Relaxed surfaces of YZrN2 (P4/nmm)

Miller indices refer to the conventional cell with roughly a = 3.4 Å, c = 9.4 Å. A slab's termination, or an adsorbate's site, needn't be the most stable one. Unless it was free, the lattice is the bulk crystal's, which may come from another functional.

A (110) slab (20 N, 10 Y and 10 Zr atoms), relaxed in r2SCAN:
40
Lattice="4.7345 0 0 0 9.4495 0 0 0 24.769" pbc="T T F"
Y 0 1.272 7.595
N 2.367 1.357 7.61
N 0 8.093 7.61
Y 2.367 8.177 7.595
N 0 3.637 7.783
N 2.367 5.812 7.783
Zr 2.367 3.597 7.908
Zr 0 5.853 7.908
N 0 1.257 9.928
N 2.367 8.193 9.928
Y 2.367 1.185 10.005
N 2.367 3.589 10.044
N 0 5.861 10.044
Y 0 8.264 10.005
Zr 0 3.546 10.106
Zr 2.367 5.903 10.106
Y 0 1.21 12.384
N 2.367 1.244 12.384
Zr 2.367 3.549 12.384
N 0 3.591 12.384
Zr 0 5.9 12.384
N 2.367 5.859 12.384
N 0 8.205 12.384
Y 2.367 8.24 12.384
Zr 0 3.546 14.663
N 2.367 3.589 14.725
N 0 5.861 14.725
Zr 2.367 5.903 14.663
Y 2.367 1.185 14.764
N 0 1.257 14.841
N 2.367 8.193 14.841
Y 0 8.264 14.764
Zr 2.367 3.597 16.861
Zr 0 5.853 16.861
N 0 3.637 16.986
N 2.367 5.812 16.986
Y 0 1.272 17.174
N 2.367 1.357 17.159
N 0 8.093 17.159
Y 2.367 8.177 17.174

A (001) slab (8 N, 4 Y and 4 Zr atoms), relaxed in r2SCAN:
16
Lattice="3.3478 0 0 0 3.3478 0 0 0 31.7467" pbc="T T F"
N 0.837 0.837 7.747
Y 2.511 2.511 7.684
Zr 0.837 0.837 10.012
N 2.511 2.511 9.985
N 0.837 0.837 12.273
Zr 2.511 2.511 12.287
Y 0.837 0.837 14.64
N 2.511 2.511 14.591
Y 2.511 2.511 17.107
N 0.837 0.837 17.156
Zr 0.837 0.837 19.46
N 2.511 2.511 19.474
Zr 2.511 2.511 21.735
N 0.837 0.837 21.762
N 2.511 2.511 24
Y 0.837 0.837 24.062

A (111) slab (20 N, 10 Y and 10 Zr atoms), relaxed in r2SCAN:
40
Lattice="4.7345 0 0 2.3672 9.7415 0 0 0 26.1855" pbc="T T F"
Y 4.734 1.21 7.572
N 2.367 1.296 7.639
N 4.734 3.252 8.385
Zr 2.367 3.213 8.517
N 2.367 5.355 8.938
Zr 4.734 5.352 9.082
Y 2.367 7.596 9.322
N 4.734 7.534 9.35
N 4.734 0.355 9.733
Y 2.367 0.217 9.753
N 2.367 2.6 10.551
Zr 4.734 2.575 10.602
N 4.734 4.818 11.154
Zr 2.367 4.853 11.229
N 2.367 7.091 11.606
Y 4.734 7.149 11.699
Y 2.367 9.484 12.161
N 4.734 9.521 12.168
Zr 2.367 2.008 12.782
N 4.734 2.03 12.797
N 2.367 4.26 13.388
Zr 4.734 4.282 13.404
Y 2.367 6.548 14.025
N 4.734 6.511 14.017
Y 4.734 8.882 14.486
N 2.367 8.941 14.579
Zr 4.734 1.437 14.957
N 2.367 1.472 15.032
Zr 2.367 3.715 15.584
N 4.734 3.69 15.634
Y 4.734 6.073 16.433
N 2.367 5.935 16.453
N 4.734 8.497 16.835
Y 2.367 8.436 16.863
Zr 2.367 0.938 17.104
N 4.734 0.935 17.247
Zr 4.734 3.077 17.668
N 2.367 3.038 17.801
N 4.734 4.994 18.547
Y 2.367 5.08 18.613

A (223) slab (40 N, 20 Y and 20 Zr atoms), relaxed in r2SCAN:
80
Lattice="4.7345 0 0 2.3672 20.1894 0 0 0 27.7331" pbc="T T F"
Y 4.734 1.054 7.613
N 2.367 1.134 7.688
N 4.734 3.05 8.584
Zr 2.367 3.002 8.709
Y 2.367 10.754 8.753
N 4.734 10.83 8.828
N 2.367 5.059 9.411
Zr 4.734 5.04 9.551
N 4.734 0.149 9.678
Y 4.734 20.176 9.689
N 2.367 12.673 9.81
Zr 4.734 12.621 9.934
Y 2.367 7.227 10.082
N 4.734 7.174 10.09
N 4.734 14.681 10.615
N 2.367 2.114 10.665
Zr 4.734 2.106 10.756
Y 4.734 9.512 10.803
N 2.367 9.651 10.786
Zr 2.367 14.679 10.751
Y 4.734 16.856 11.229
N 2.367 16.787 11.26
N 4.734 4.266 11.535
Zr 2.367 4.264 11.622
Zr 2.367 11.756 11.941
N 4.734 11.776 11.879
Y 2.367 19.183 11.859
N 4.734 19.235 11.881
N 2.367 6.45 12.281
Y 4.734 6.49 12.376
N 2.367 13.903 12.742
N 4.734 1.236 12.811
Zr 2.367 1.262 12.824
Zr 4.734 13.927 12.838
Y 2.367 8.747 13.133
N 4.734 8.787 13.137
N 4.734 16.103 13.469
Y 2.367 16.144 13.567
N 2.367 3.43 13.706
Zr 4.734 3.441 13.718
N 2.367 10.93 14.027
Zr 4.734 10.92 14.015
Y 4.734 18.406 14.166
N 2.367 18.447 14.264
Y 2.367 5.613 14.6
N 4.734 5.574 14.596
Zr 4.734 0.433 14.895
Zr 2.367 13.098 14.909
N 4.734 13.124 14.922
N 2.367 0.457 14.991
Y 4.734 7.87 15.357
N 2.367 7.911 15.452
Zr 2.367 2.605 15.792
N 4.734 2.585 15.854
N 2.367 15.315 15.852
Y 4.734 15.367 15.874
Zr 2.367 10.097 16.112
N 4.734 10.095 16.198
Y 2.367 17.694 16.504
N 4.734 17.763 16.473
N 2.367 4.709 16.948
Y 4.734 4.848 16.931
Zr 4.734 12.255 16.978
Zr 4.734 19.871 16.982
N 2.367 12.246 17.068
N 2.367 19.868 17.118
N 4.734 7.187 17.643
Y 2.367 7.134 17.651
Zr 4.734 1.74 17.799
N 2.367 1.688 17.923
Y 2.367 14.374 18.044
N 4.734 14.212 18.055
Zr 4.734 9.32 18.182
N 2.367 9.302 18.322
N 4.734 3.531 18.905
Y 2.367 3.607 18.98
Zr 2.367 11.359 19.024
N 4.734 11.31 19.149
N 2.367 13.226 20.045
Y 4.734 13.306 20.12

A (112) slab (20 N, 10 Y and 10 Zr atoms), relaxed in r2SCAN:
40
Lattice="4.7345 0 0 0 10.5693 0 0 0 26.9002" pbc="T T F"
Y 0 0.885 7.683
N 2.367 0.961 7.764
N 0 2.763 8.866
Zr 2.367 2.702 8.983
Y 2.367 10.186 9.638
N 0 10.339 9.64
N 2.367 4.648 9.919
Zr 0 4.635 10.05
N 2.367 1.62 10.836
N 0 6.673 10.796
Y 2.367 6.739 10.786
Zr 0 1.604 10.935
Y 0 8.965 11.673
N 2.367 9.019 11.716
N 0 3.656 11.941
Zr 2.367 3.646 12.045
N 0 0.517 12.873
Zr 2.367 0.533 12.885
N 2.367 5.739 12.917
Y 0 5.769 13.019
Y 2.367 7.947 13.881
Zr 0 2.613 14.015
N 2.367 2.629 14.028
N 0 7.977 13.983
Zr 0 10.069 14.855
N 2.367 10.059 14.959
N 0 4.697 15.184
Y 2.367 4.75 15.227
Zr 2.367 1.542 15.965
N 0 1.526 16.064
Y 0 6.977 16.114
N 2.367 7.043 16.104
Zr 2.367 9.081 16.85
N 0 9.067 16.982
N 2.367 3.377 17.261
Y 0 3.529 17.262
Zr 0 0.445 17.917
N 2.367 0.383 18.034
N 0 2.185 19.136
Y 2.367 2.261 19.217

A (113) slab (24 N, 12 Y and 12 Zr atoms), relaxed in r2SCAN:
48
Lattice="4.7345 0 0 2.3672 11.8207 0 0 0 28.9658" pbc="T T F"
Y 4.734 0.5 7.777
N 2.367 0.547 7.873
N 4.734 2.168 9.231
Zr 2.367 2.07 9.353
Y 4.734 10.702 9.486
N 2.367 10.857 9.499
N 2.367 3.855 10.606
Zr 4.734 3.816 10.737
N 2.367 0.709 11
Zr 4.734 0.733 11.085
Y 2.367 9.375 11.383
N 4.734 9.449 11.453
N 4.734 5.699 11.823
Y 2.367 5.771 11.826
Zr 2.367 2.524 12.517
N 4.734 2.547 12.456
Zr 4.734 11.14 12.847
N 2.367 11.095 12.87
Y 4.734 7.796 13.125
N 2.367 7.838 13.159
N 2.367 4.416 13.748
Y 4.734 4.432 13.856
N 2.367 1.122 14.337
Zr 4.734 1.144 14.27
N 4.734 9.719 14.628
Zr 2.367 9.698 14.696
Y 2.367 6.409 15.11
N 4.734 6.426 15.218
Y 2.367 3.045 15.841
N 4.734 3.004 15.806
Zr 4.734 11.523 16.119
N 2.367 11.567 16.096
Zr 4.734 8.317 16.449
N 2.367 8.294 16.51
N 2.367 5.143 17.143
Y 4.734 5.071 17.14
N 2.367 1.392 17.513
Y 4.734 1.466 17.583
Zr 2.367 10.108 17.881
N 4.734 10.133 17.966
Zr 2.367 7.026 18.228
N 4.734 6.986 18.36
Y 2.367 0.139 19.48
N 2.367 11.805 19.467
Zr 4.734 8.771 19.613
N 2.367 8.673 19.735
N 4.734 10.295 21.093
Y 2.367 10.342 21.189
